Relaxed point defects in CsTmW2O8 (C2/c)

Each is one defect in a periodic cell, named by the atoms that it adds and removes. Nearby atoms may have rearranged, and its site needn't be the most stable one. Unless it was free, the lattice is the bulk crystal's, which may come from another functional.

O in place of one W atom (Cs8O65Tm8W15, charge -1, atomic moments summing to 0.8 μB), loosely relaxed in r2SCAN:
96
Lattice="-10.742 0 -0.0714 -0.8704 0 -11.5169 4.9358 -10.4673 -5.7228" pbc="T T T"
O -0.967 -9.578 -16.173
Tm -2.608 -8.161 -15.881
W 0.621 -10.353 -15.635
O -4.203 -9.675 -15.648
O -0.002 -6.793 -15.057
O -6.802 -9.725 -14.972
O -3.312 -6.391 -14.609
O 1.021 -9.188 -14.324
O -6.033 -5.957 -14.021
O -2.163 -8.865 -13.718
O 2.109 -6.149 -13.149
W -2.732 -5.236 -13.083
Cs -5.073 -8.446 -13.037
Tm 0.447 -7.654 -12.918
Cs 0.422 -3.191 -12.94
W -1.933 -10.447 -12.843
W -7.132 -5.234 -12.818
O -1.248 -6.174 -12.686
O 2.686 -10.146 -12.6
O 2.653 -8.816 -12.161
O -2.475 -3.668 -12.202
O -3.862 -5.97 -11.908
O -0.529 -9.322 -11.732
O -5.786 -4.129 -11.745
O -1.275 -1.172 -11.386
O -6.581 -6.409 -11.304
O -3.256 -9.753 -11.187
O -8.488 -4.547 -11.154
O -4.822 -1.537 -10.95
O 0.995 -6.914 -10.737
W -10.683 -0.049 -10.359
O -5.815 -9.441 -10.327
O -0.349 -4.444 -10.323
W -5.191 -5.273 -10.213
Cs -2.046 -7.305 -10.069
Tm -1.938 -2.892 -10.098
Cs -7.521 -2.024 -10.146
Tm 3.209 -8.1 -9.988
W 1.167 -5.299 -9.888
O 1.541 -9.597 -9.797
O -3.696 -4.353 -9.838
O -4.951 -6.83 -9.313
O 0.149 -1.692 -9.35
O -3.28 -1.379 -9.326
O -1.1 -9.812 -9.036
O -6.321 -4.53 -9.037
O 2.494 -6.369 -8.773
O -3.77 -9.316 -8.494
O -9.033 -4.079 -8.44
O -5.735 -0.685 -8.291
O -0.22 -5.931 -8.218
O 3.633 -8.875 -7.919
O -1.464 -3.537 -7.869
O -2.829 -6.072 -7.461
O -8.351 -0.93 -7.545
W -2.4 -10.421 -7.446
Tm -10.04 -2.419 -7.362
W -7.637 -5.195 -7.334
Cs -4.491 -3.149 -7.269
Cs 0.747 -8.435 -7.203
Tm -4.446 -7.63 -7.201
W 3.894 -10.46 -7.06
W -1.32 -5.195 -7.023
O -6.167 -6.158 -6.95
O -1.1 -0.276 -6.665
O -2.252 -8.812 -6.548
O -7.379 -3.636 -6.456
O -5.422 -9.337 -6.079
O 1.961 -5.921 -6.093
O 0.024 -4.08 -5.946
O -3.74 -0.914 -5.93
O -6.312 -1.142 -5.604
O -0.768 -6.367 -5.53
O 2.591 -9.75 -5.415
O -2.695 -4.537 -5.375
O -9.707 -1.501 -5.27
O -3.961 -6.912 -5.038
O -5.299 -4.412 -4.593
W -4.865 -0.064 -4.551
Cs -6.987 -7.299 -4.356
W 0.617 -5.24 -4.42
Tm -6.883 -2.856 -4.319
Cs -1.712 -2.055 -4.342
W -9.32 -0.02 -4.286
W -3.784 -5.291 -4.181
O -8.655 -4.272 -4.099
O -4.806 -1.698 -3.627
O -0.525 -4.525 -3.243
O -7.977 -1.17 -3.225
O -3.241 -4.113 -2.669
O 0.084 -0.691 -2.547
O -6.462 -3.616 -2.16
O -2.509 -0.956 -1.753
Tm -4.244 -2.387 -1.52
O -5.861 -0.887 -1.259
O -8.442 -0.715 -0.539

O in place of one W atom (Cs8O65Tm8W15, charge -3, atomic moments summing to 0.9 μB), loosely relaxed in r2SCAN:
96
Lattice="-10.742 0 -0.0714 -0.8704 0 -11.5169 4.9358 -10.4673 -5.7228" pbc="T T T"
O -0.922 -9.643 -16.134
Tm -2.457 -8.215 -15.863
O -4.1 -9.666 -15.656
O -6.675 -9.658 -15.06
O -0.092 -6.81 -15.102
O -3.328 -6.396 -14.622
O 0.997 -9.208 -14.354
O -6.069 -5.97 -14.027
O -2.072 -8.855 -13.68
Cs -5.037 -8.446 -13.059
O 2.077 -6.228 -13.143
W -2.761 -5.223 -13.087
Tm 0.354 -7.735 -12.987
Cs 0.407 -3.151 -12.921
O 2.936 -10.2 -12.78
W -7.186 -5.272 -12.819
O -1.276 -6.174 -12.711
O 2.804 -8.948 -12.176
O -2.478 -3.666 -12.205
O -3.882 -5.961 -11.898
O -5.832 -4.146 -11.757
O -0.541 -9.35 -11.705
O -1.249 -1.165 -11.407
O -6.607 -6.426 -11.295
O -3.278 -9.744 -11.18
O -8.521 -4.552 -11.165
O -4.72 -1.554 -11.003
O 0.935 -6.895 -10.758
W -10.571 -0.038 -10.43
O -5.834 -9.45 -10.326
O -0.379 -4.402 -10.304
W -5.216 -5.256 -10.226
Cs -7.493 -2.003 -10.162
Cs -2.05 -7.329 -10.071
Tm -2.007 -2.798 -10.087
Tm 3.178 -8.136 -9.99
W 1.124 -5.297 -9.895
W -4.225 -0.048 -9.928
O -3.737 -4.307 -9.848
O 1.497 -9.532 -9.712
O -10.542 -1.664 -9.464
O -4.951 -6.805 -9.322
O -3.076 -1.263 -9.089
O -1.156 -9.824 -8.974
O -6.35 -4.522 -9.044
O 2.457 -6.364 -8.788
O -3.804 -9.282 -8.501
O -9.064 -4.06 -8.436
O -0.244 -5.934 -8.223
O -5.732 -0.747 -8.239
O 3.635 -8.854 -7.919
O -1.469 -3.527 -7.872
O -8.372 -0.902 -7.553
W -2.321 -10.349 -7.506
O -2.859 -6.04 -7.478
W -7.675 -5.172 -7.347
Cs -4.492 -3.145 -7.251
Tm 0.635 -2.329 -7.3
Tm -4.474 -7.621 -7.211
W 3.894 -10.445 -7.051
Cs 0.764 -8.446 -7.148
W -6.86 -0.008 -7.089
O -6.212 -6.156 -6.975
W -1.343 -5.184 -7.032
O -0.881 -0.399 -6.708
O -2.213 -8.765 -6.545
O -7.382 -3.637 -6.447
O -5.412 -9.313 -6.115
O 1.924 -5.9 -6.103
O 0 -4.056 -5.942
O -3.744 -0.937 -5.811
O -0.785 -6.346 -5.551
O -6.38 -1.15 -5.576
O 2.653 -9.801 -5.42
O -2.708 -4.535 -5.37
O -9.697 -1.512 -5.254
O -4.052 -6.872 -5.062
O -5.309 -4.381 -4.574
W -4.758 -0.158 -4.617
Cs -7.041 -7.33 -4.372
W 0.591 -5.22 -4.432
Tm -6.892 -2.825 -4.274
Cs -1.708 -2.059 -4.333
W -9.33 -0.019 -4.267
W -3.807 -5.293 -4.179
O -8.667 -4.292 -4.089
O -4.88 -1.713 -3.539
O -0.54 -4.503 -3.244
O -8.017 -1.169 -3.214
O -3.257 -4.117 -2.652
O 0.075 -0.684 -2.556
O -6.565 -3.67 -2.148
O -2.498 -0.944 -1.777
Tm -4.249 -2.334 -1.444
O -5.908 -0.924 -1.207
O -8.45 -0.644 -0.566

O in place of one W atom (Cs8O65Tm8W15, charge -5, atomic moments summing to 0.9 μB), loosely relaxed in r2SCAN:
96
Lattice="-10.742 0 -0.0714 -0.8704 0 -11.5169 4.9358 -10.4673 -5.7228" pbc="T T T"
O 1.892 -9.788 -16.875
O -0.809 -9.781 -16.104
Tm -2.277 -8.235 -15.824
O -3.992 -9.567 -15.605
O -0.282 -6.885 -15.183
O -6.604 -9.738 -15.048
O -3.445 -6.41 -14.698
O 1.087 -9.105 -14.336
O -6.18 -5.965 -14.09
O -1.89 -8.785 -13.613
O 1.927 -6.103 -13.269
W -2.915 -5.24 -13.185
Cs -5.035 -8.609 -13.048
Tm 0.212 -7.677 -12.966
Cs 0.314 -3.177 -12.967
W -7.312 -5.225 -12.907
O -1.386 -6.075 -12.765
W -1.746 -10.436 -12.726
O -2.727 -3.616 -12.336
O 3.142 -9.034 -12.1
O -3.999 -6.007 -11.987
O 2.071 -8.249 -11.772
O -5.899 -4.118 -11.81
O -0.502 -9.313 -11.587
O -6.692 -6.397 -11.407
O -1.176 -1.196 -11.343
O -8.617 -4.53 -11.23
O -3.169 -9.762 -11.121
O -4.35 -1.711 -10.888
O 0.479 -6.673 -10.845
W -10.402 -0.072 -10.359
O -5.718 -9.652 -10.284
W -5.358 -5.302 -10.321
O -0.486 -4.162 -10.321
Tm -2.34 -2.761 -10.173
Cs -2.176 -7.326 -10.088
Cs -7.34 -2 -10.108
Tm 3.388 -8.176 -10.001
W 0.946 -5.193 -9.964
O -3.834 -4.447 -9.899
W -4.07 -0.005 -9.813
O 1.667 -9.577 -9.597
O -5.182 -6.925 -9.459
O -10.17 -1.627 -9.466
O -6.436 -4.551 -9.111
O -1.039 -9.82 -8.911
O 2.34 -6.397 -8.917
O -2.967 -1.179 -8.914
O -9.129 -4.11 -8.506
O -3.688 -9.313 -8.442
O -0.356 -5.928 -8.302
O -5.556 -0.69 -8.173
O -1.826 -3.699 -8.008
O 3.88 -8.816 -7.848
O -2.97 -6.211 -7.5
W -7.826 -5.216 -7.454
O -8.176 -0.817 -7.516
W -2.116 -10.392 -7.412
Tm -4.698 -7.663 -7.294
Cs -4.593 -3.15 -7.252
Tm -9.882 -2.22 -7.236
Cs 0.875 -8.453 -7.146
O -6.324 -6.151 -7.064
W -1.504 -5.221 -7.117
W 4.054 -10.457 -6.984
O -0.49 -0.908 -6.78
O -7.531 -3.654 -6.559
O -1.96 -8.854 -6.446
O 1.817 -5.952 -6.178
O -5.29 -9.354 -6.081
O -0.128 -4.117 -6.028
O -3.68 -0.832 -5.871
O -0.887 -6.401 -5.602
O -6.269 -1.188 -5.529
O -2.826 -4.558 -5.443
O -4.278 -6.82 -5.156
O -9.219 -1.74 -4.996
O -5.43 -4.314 -4.64
W 0.431 -5.265 -4.523
Cs -1.586 -1.969 -4.481
W -4.591 -0.156 -4.542
Cs -7.089 -7.324 -4.385
Tm -7.166 -2.831 -4.38
W -3.961 -5.284 -4.26
O -8.779 -4.415 -4.162
W -9.148 -0.072 -4.17
O -4.587 -1.642 -3.458
O -0.662 -4.508 -3.328
O -7.837 -1.18 -3.068
O -3.373 -4.129 -2.744
O -10.537 -0.737 -2.555
O -6.68 -3.656 -2.259
O -2.378 -0.869 -1.745
Tm -3.996 -2.351 -1.402
O -5.698 -0.968 -1.124
O -8.297 -0.672 -0.502

Cs in place of one O atom (Cs9O63Tm8W16, charge +1, atomic moments summing to 1.9 μB), loosely relaxed in r2SCAN:
96
Lattice="-10.742 0 -0.0714 -0.8704 0 -11.5169 4.9358 -10.4673 -5.7228" pbc="T T T"
O -0.977 -9.488 -16.197
Tm -2.747 -8.143 -15.929
W 0.51 -10.397 -15.644
O -4.269 -9.69 -15.519
O 0.125 -6.864 -15.053
O 3.89 -9.831 -14.72
O -3.322 -6.429 -14.618
O 1.217 -9.303 -14.228
O -6.025 -5.831 -14.032
O -2.235 -8.819 -13.814
O 2.128 -6.115 -13.156
W -2.607 -5.406 -13.161
Cs -5.117 -8.348 -13.044
Cs 0.383 -3.274 -12.992
W -1.938 -10.35 -12.9
Tm 0.605 -7.661 -12.903
W -7.173 -5.103 -12.878
O -1.178 -6.341 -12.682
O 2.671 -8.809 -12.267
Tm -4.129 -2.879 -12.345
O -2.244 -3.797 -12.248
O -0.501 -9.301 -11.857
O -3.832 -5.916 -11.948
O -5.905 -3.997 -11.794
O -9.41 -1.069 -11.636
O -3.273 -9.627 -11.288
O -6.548 -6.332 -11.288
O -8.515 -4.526 -11.163
O -1.366 -1.138 -11.202
O 1.037 -6.939 -10.711
O -4.658 -1.527 -10.729
O -5.942 -9.614 -10.473
W -5.257 -5.227 -10.269
O -0.366 -4.454 -10.298
W -10.659 -0.195 -10.221
W -4.361 -10.365 -10.086
Tm 3.113 -8.146 -10.102
Cs -2.011 -7.262 -10.052
O -3.829 -4.034 -10.134
W 1.165 -5.292 -9.886
Tm -1.844 -2.865 -9.887
Cs -7.513 -2.146 -9.881
O 1.653 -9.716 -9.847
O -4.785 -6.623 -9.285
O -0.922 -9.695 -9.192
O 0.151 -1.769 -9.198
O -6.354 -4.532 -9.048
O -2.955 -1.138 -8.856
O 2.5 -6.378 -8.773
O -4.008 -8.973 -8.733
O -9.064 -4.108 -8.449
O -5.711 -0.592 -8.367
O -0.222 -5.902 -8.185
O 3.656 -8.814 -7.88
O -1.51 -3.554 -7.816
O -8.337 -0.879 -7.534
O -2.823 -6.035 -7.422
W -2.346 -0.005 -7.4
Cs 0.731 -8.341 -7.274
W -7.694 -5.19 -7.347
W -3.701 -10.266 -7.24
Tm -4.48 -7.388 -7.196
Cs -4.533 -3.145 -7.249
Tm -9.969 -2.376 -7.165
W -1.302 -5.177 -6.971
W 3.777 -10.316 -6.888
O -6.174 -6.058 -6.93
O -0.865 -0.866 -6.874
O -2.629 -8.946 -6.527
O -7.49 -3.592 -6.502
O -3.502 -0.72 -6.237
O 1.954 -5.963 -6.091
O -5.235 -9.393 -6.029
O 0.036 -4.107 -5.9
O -6.336 -1.069 -5.696
O -0.776 -6.415 -5.504
O 2.514 -9.723 -5.423
O -2.69 -4.475 -5.341
O -9.406 -1.576 -5.088
O -3.975 -6.824 -5.013
O -5.32 -4.337 -4.621
W -4.848 -0.043 -4.639
W 0.664 -5.335 -4.419
Tm -6.975 -2.768 -4.416
Cs -6.907 -7.309 -4.348
W -3.816 -5.185 -4.155
Cs -1.632 -2.001 -4.238
O -8.649 -4.313 -4.132
O -4.835 -1.696 -3.876
O -0.503 -4.653 -3.23
O -8.011 -0.871 -3.035
O -3.144 -4.128 -2.643
O -6.681 -3.606 -2.286
O -10.394 -0.528 -2.307
O -2.456 -1.054 -1.659
Cs -5.686 -0.991 -1.35

Cs in place of one O atom (Cs9O63Tm8W16, charge +3), loosely relaxed in r2SCAN:
96
Lattice="-10.742 0 -0.0714 -0.8704 0 -11.5169 4.9358 -10.4673 -5.7228" pbc="T T T"
O 1.696 -9.776 -16.871
O -0.942 -9.58 -16.183
Tm -2.656 -8.113 -15.888
O -4.249 -9.672 -15.707
W 0.567 -10.421 -15.643
O 0.087 -6.842 -15.052
O -6.859 -9.73 -14.812
O -3.265 -6.434 -14.593
O 1.166 -9.313 -14.182
O -6.004 -5.859 -13.99
O -2.259 -8.859 -13.792
W 2.484 -10.446 -13.058
O 2.14 -6.116 -13.13
W -2.55 -5.414 -13.147
Cs -5.093 -8.354 -13.011
W -2.005 -10.404 -12.892
Tm 0.601 -7.64 -12.884
Cs 0.471 -3.12 -12.941
W -7.151 -5.127 -12.84
O -1.163 -6.382 -12.64
O 2.619 -8.792 -12.227
O -2.142 -3.821 -12.204
Tm -4.047 -3.006 -12.211
O -3.806 -5.879 -11.942
O -0.613 -9.276 -11.75
O -5.877 -4.032 -11.738
O -1.273 -1.156 -11.318
O -3.393 -9.741 -11.184
O -6.541 -6.354 -11.246
O -8.499 -4.534 -11.146
O 1.032 -6.942 -10.702
O -4.609 -1.587 -10.663
O -6.018 -9.569 -10.456
O -0.351 -4.454 -10.276
W -10.751 -0.007 -10.299
W -5.253 -5.261 -10.207
Tm 3.066 -8.094 -10.084
O -3.787 -4.095 -10.089
Cs -2.049 -7.218 -10.042
Cs -7.616 -2.091 -9.958
W 1.176 -5.297 -9.877
Tm -1.785 -2.857 -9.889
O 1.44 -9.627 -9.792
O -10.571 -1.66 -9.449
O -4.81 -6.682 -9.228
O -1.167 -9.791 -8.957
O -6.344 -4.514 -9.021
O 2.501 -6.366 -8.756
O -2.942 -1.113 -8.834
O -4.109 -9.107 -8.518
O -9.07 -4.096 -8.442
O -5.752 -0.645 -8.301
O -0.237 -5.936 -8.171
O 3.544 -8.927 -7.948
O -1.423 -3.538 -7.824
W -2.776 -10.024 -7.75
O -8.413 -0.893 -7.546
O -2.853 -5.995 -7.4
W -7.695 -5.165 -7.331
Cs 0.812 -8.317 -7.185
Cs -4.507 -3.169 -7.231
Tm 0.63 -2.411 -7.226
Tm -4.527 -7.376 -7.066
W 3.912 -10.437 -7.047
W -1.299 -5.199 -6.957
O -6.189 -6.067 -6.903
O -0.957 -0.839 -6.914
O -2.224 -8.686 -6.646
O -7.446 -3.583 -6.492
O -3.617 -0.663 -6.156
O 1.946 -5.914 -6.074
O -5.456 -9.323 -6.035
O 0.018 -4.103 -5.881
O -6.373 -1.075 -5.662
O -0.761 -6.39 -5.487
O -2.681 -4.521 -5.301
O -9.737 -1.612 -5.254
O -3.942 -6.873 -4.958
O -5.282 -4.374 -4.589
W -4.977 -0.015 -4.611
W 0.66 -5.28 -4.391
Tm -6.914 -2.86 -4.417
W -9.498 -0.093 -4.396
Cs -6.964 -7.242 -4.319
Cs -1.815 -2.056 -4.277
W -3.784 -5.221 -4.098
O -8.64 -4.278 -4.104
O -4.865 -1.659 -3.875
O -8.012 -1.03 -3.314
O -0.474 -4.598 -3.171
O -3.128 -4.134 -2.596
O 0.093 -0.671 -2.547
O -6.633 -3.617 -2.248
O -2.441 -1.068 -1.592
Cs -5.389 -1.223 -1.288
O -8.281 -0.593 -0.713

Cs in place of one O atom (Cs9O63Tm8W16, charge +2, atomic moments summing to 0.9 μB), loosely relaxed in r2SCAN:
96
Lattice="-10.742 0 -0.0714 -0.8704 0 -11.5169 4.9358 -10.4673 -5.7228" pbc="T T T"
O -0.93 -9.49 -16.194
Tm -2.747 -8.127 -15.923
W 0.541 -10.385 -15.648
O -4.261 -9.711 -15.537
O 0.122 -6.863 -15.049
O 3.876 -9.788 -14.749
O -3.314 -6.429 -14.608
O 1.218 -9.298 -14.225
O -6.02 -5.829 -14.023
O -2.235 -8.834 -13.831
O 2.13 -6.113 -13.151
W -2.6 -5.404 -13.154
Cs -5.113 -8.338 -13.042
Cs 0.389 -3.302 -12.99
W -1.926 -10.362 -12.912
Tm 0.598 -7.649 -12.9
W -7.171 -5.102 -12.874
O -1.178 -6.342 -12.667
O 2.66 -8.807 -12.265
Tm -4.139 -2.902 -12.333
O -2.239 -3.789 -12.243
O -0.51 -9.302 -11.86
O -3.832 -5.903 -11.943
O -5.911 -3.994 -11.786
O -9.462 -1.044 -11.693
O -3.293 -9.626 -11.261
O -6.546 -6.332 -11.28
O -8.515 -4.529 -11.158
O -1.359 -1.14 -11.197
O -4.643 -1.502 -10.756
O 1.034 -6.939 -10.71
O -5.973 -9.608 -10.482
W -5.264 -5.228 -10.26
O -0.366 -4.45 -10.295
W -10.68 -0.182 -10.191
W -4.404 -10.367 -10.093
Tm 3.08 -8.132 -10.114
O -3.837 -4.018 -10.14
Cs -2.022 -7.264 -10.039
O 1.636 -9.718 -9.854
W 1.163 -5.291 -9.882
Tm -1.86 -2.892 -9.887
Cs -7.527 -2.141 -9.897
O -4.776 -6.612 -9.269
O -0.938 -9.7 -9.183
O 0.176 -1.747 -9.201
O -6.36 -4.526 -9.046
O -2.958 -1.123 -8.873
O 2.499 -6.378 -8.77
O -4.095 -8.992 -8.671
O -9.065 -4.104 -8.448
O -5.693 -0.602 -8.374
O -0.219 -5.903 -8.183
O 3.61 -8.876 -7.882
O -1.489 -3.545 -7.817
O -8.334 -0.881 -7.529
O -2.818 -6.02 -7.42
W -2.365 0.001 -7.387
W -3.623 -10.285 -7.262
Cs 0.748 -8.338 -7.268
W -7.698 -5.186 -7.346
Cs -4.531 -3.158 -7.251
Tm -4.474 -7.361 -7.172
Tm -9.968 -2.386 -7.16
W -1.293 -5.174 -6.969
W 3.827 -10.361 -6.904
O -6.179 -6.059 -6.928
O -0.869 -0.847 -6.898
O -2.591 -8.94 -6.546
O -7.495 -3.588 -6.499
O -3.51 -0.73 -6.24
O -5.215 -9.406 -6.082
O 1.951 -5.957 -6.091
O 0.036 -4.104 -5.893
O -6.348 -1.068 -5.693
O -0.774 -6.415 -5.503
O 2.584 -9.725 -5.396
O -2.687 -4.482 -5.334
O -9.47 -1.562 -5.087
O -3.954 -6.84 -4.998
O -5.313 -4.355 -4.623
W -4.868 -0.039 -4.637
W 0.665 -5.332 -4.413
Tm -6.939 -2.798 -4.422
Cs -6.912 -7.271 -4.344
Cs -1.658 -2.017 -4.256
W -3.805 -5.191 -4.145
O -8.647 -4.311 -4.13
O -4.837 -1.697 -3.884
O -0.502 -4.651 -3.223
O -8.009 -0.87 -3.041
O -3.14 -4.126 -2.64
O -6.678 -3.605 -2.284
O -10.422 -0.557 -2.317
O -2.422 -1.039 -1.664
Cs -5.642 -1.003 -1.366

Tm in place of one O atom (Cs8O63Tm9W16, charge +1), loosely relaxed in r2SCAN:
96
Lattice="-10.742 0 -0.0714 -0.8704 0 -11.5169 4.9358 -10.4673 -5.7228" pbc="T T T"
O 1.803 -9.808 -16.848
O -0.8 -9.611 -16.087
Tm -2.362 -8.065 -15.756
W -5.59 -10.459 -15.737
O -4.071 -9.572 -15.477
O -0.262 -6.9 -15.169
O -3.484 -6.396 -14.668
O 3.821 -9.683 -14.63
O 1.199 -9.334 -14.143
O -6.186 -5.93 -14.077
O -1.908 -8.795 -13.628
O 1.946 -6.157 -13.207
W -2.943 -5.217 -13.169
W 2.695 -10.401 -13.072
Tm 0.22 -7.634 -12.992
Cs 0.195 -3.658 -13.011
Cs -4.962 -8.399 -12.924
W -7.306 -5.215 -12.886
W -1.765 -10.452 -12.792
O -1.409 -6.081 -12.763
O -2.734 -3.594 -12.304
O 2.887 -8.865 -12.139
O -4.018 -5.941 -11.957
O -5.918 -4.089 -11.789
O -0.4 -9.342 -11.744
O -6.711 -6.365 -11.37
O -1.145 -1.17 -11.264
O -8.64 -4.521 -11.193
O -3.118 -9.769 -11.1
O 0.691 -6.798 -10.85
O -4.394 -1.699 -10.744
O -5.707 -9.561 -10.343
W -5.375 -5.251 -10.273
O -0.498 -4.285 -10.334
Tm -7.339 -8.074 -10.081
Cs -2.177 -7.237 -10.143
Tm -2.249 -2.863 -10.101
Cs -7.465 -2.024 -10.148
W 0.973 -5.263 -9.935
O -3.846 -4.408 -9.867
W -4.266 -0.063 -9.894
O 1.721 -9.529 -9.783
O -5.219 -6.879 -9.41
O -10.298 -1.606 -9.27
O -0.96 -9.737 -9.232
O -6.459 -4.482 -9.084
O 2.381 -6.36 -8.86
O -2.889 -1.143 -8.814
O -9.163 -4.075 -8.501
O -3.685 -9.361 -8.327
O -0.354 -5.943 -8.292
O -5.64 -0.724 -8.31
O -1.788 -3.675 -8.002
O -6.801 -8.744 -7.812
W -1.782 -10.099 -7.503
O -2.974 -6.199 -7.51
O -8.233 -0.828 -7.477
W -7.81 -5.154 -7.425
Cs 0.958 -8.355 -7.202
Tm -4.714 -7.594 -7.227
Cs -4.617 -3.173 -7.235
Tm -9.815 -2.379 -7.181
W -1.508 -5.226 -7.12
O -6.302 -6.033 -6.998
W 3.893 -10.376 -6.888
O -0.815 -0.94 -6.887
O -7.665 -3.539 -6.547
O -2.019 -8.785 -6.314
O 1.829 -5.91 -6.167
O -3.433 -0.681 -6.126
O -0.122 -4.091 -6.027
O -5.195 -9.468 -5.927
O -0.878 -6.389 -5.613
O -6.152 -1.172 -5.614
O -2.839 -4.575 -5.438
O -4.297 -6.829 -5.124
O -9.314 -1.658 -5.022
O -5.448 -4.285 -4.627
W -4.62 -0.07 -4.595
W 0.445 -5.279 -4.547
Cs -7.133 -7.269 -4.377
Tm -7.146 -2.831 -4.374
W -3.987 -5.271 -4.259
Cs -1.637 -2.069 -4.328
O -8.8 -4.376 -4.161
W -9.167 -0.024 -4.194
O -4.531 -1.572 -3.587
O -0.686 -4.567 -3.363
O -7.8 -1.132 -3.03
O -3.38 -4.104 -2.737
O 0.096 -0.715 -2.539
O -6.735 -3.634 -2.216
O -2.457 -0.917 -1.681
Tm -4.006 -2.405 -1.435
Tm -9.121 -0.798 -1.228
O -5.635 -0.872 -1.112

Tm in place of one O atom (Cs8O63Tm9W16, charge +3), loosely relaxed in r2SCAN:
96
Lattice="-10.742 0 -0.0714 -0.8704 0 -11.5169 4.9358 -10.4673 -5.7228" pbc="T T T"
O -0.859 -9.694 -16.03
Tm -2.44 -8.125 -15.727
O -4.145 -9.667 -15.432
O -0.332 -7.012 -15.192
O -6.811 -9.742 -14.741
O -3.426 -6.396 -14.659
O 1.253 -9.341 -14.137
O -6.139 -5.837 -14.136
O -2.001 -8.899 -13.546
O 2.005 -6.128 -13.323
W -2.846 -5.248 -13.18
W 2.707 -10.453 -13.05
Cs 0.252 -3.24 -13.089
Tm 0.277 -7.647 -13.02
W -7.29 -5.159 -12.966
Cs -4.939 -8.437 -12.906
Tm -4.529 -2.473 -12.871
O -1.345 -6.119 -12.77
O -2.666 -3.565 -12.326
O 2.922 -8.892 -12.159
O -3.96 -5.924 -11.979
O -5.877 -4.025 -11.868
O -0.307 -9.428 -11.765
O -9.541 -0.97 -11.682
O -6.703 -6.308 -11.487
O -8.669 -4.521 -11.348
O -1.346 -0.999 -11.2
O 0.706 -6.881 -10.964
O -3.053 -9.778 -10.947
O -4.334 -1.641 -10.798
O -0.563 -4.374 -10.503
W -5.358 -5.208 -10.362
W 0.424 -10.455 -10.296
O -5.743 -9.793 -10.291
W -10.592 -0.067 -10.155
Tm -7.221 -8.077 -10.143
Cs -2.148 -7.25 -10.133
W 0.927 -5.287 -10.144
Tm -2.17 -2.834 -10.101
Cs -7.424 -2.02 -10.137
O -3.848 -4.345 -9.911
W -4.234 -0.011 -9.906
O 1.818 -9.491 -9.769
W -4.141 -10.329 -9.658
O -5.258 -6.857 -9.507
O -10.506 -1.687 -9.359
O -0.856 -9.791 -9.25
O -6.491 -4.508 -9.188
O 2.366 -6.446 -9.008
O -2.901 -1.141 -8.805
O 1.485 -4.184 -8.638
O -3.874 -8.94 -8.378
O -0.376 -5.973 -8.341
O -5.67 -0.759 -8.199
O -1.563 -3.58 -7.999
O -6.803 -8.661 -7.783
O -3.008 -5.984 -7.574
W -7.933 -5.304 -7.628
Tm -9.975 -2.523 -7.455
Cs -4.564 -3.188 -7.317
O -8.288 -0.93 -7.288
Cs 0.647 -8.533 -7.207
Tm -4.757 -7.313 -7.201
W -1.452 -5.2 -7.153
O -6.346 -5.86 -6.998
W -6.741 -0.053 -6.974
W 4.049 -10.316 -6.918
W -3.09 -10.054 -6.881
O -7.922 -3.569 -6.857
O -0.761 -0.916 -6.896
O -2.355 -8.518 -6.275
O 1.784 -6.044 -6.323
O -3.341 -0.762 -6.104
O -5.066 -9.31 -5.984
O -0.039 -4.119 -6.018
O -0.906 -6.393 -5.646
O -2.746 -4.493 -5.431
O -6.122 -1.263 -5.435
O 2.615 -9.683 -5.327
O -4.236 -6.749 -5.104
Tm -7.246 -3.292 -4.956
O -5.357 -4.248 -4.707
W 0.41 -5.386 -4.546
Cs -7.073 -7.273 -4.408
W -3.889 -5.199 -4.265
Cs -1.434 -2.034 -4.283
O 1.999 -4.624 -4.159
O -8.512 -1.663 -4.088
O -4.376 -1.508 -3.41
O -0.624 -4.593 -3.349
Tm -6.516 -1.404 -2.951
O -3.263 -4.087 -2.749
O -10.378 -0.569 -2.35
O -6.683 -3.507 -2.332
O -2.311 -0.758 -1.746
O -6.381 -0.463 -1.142
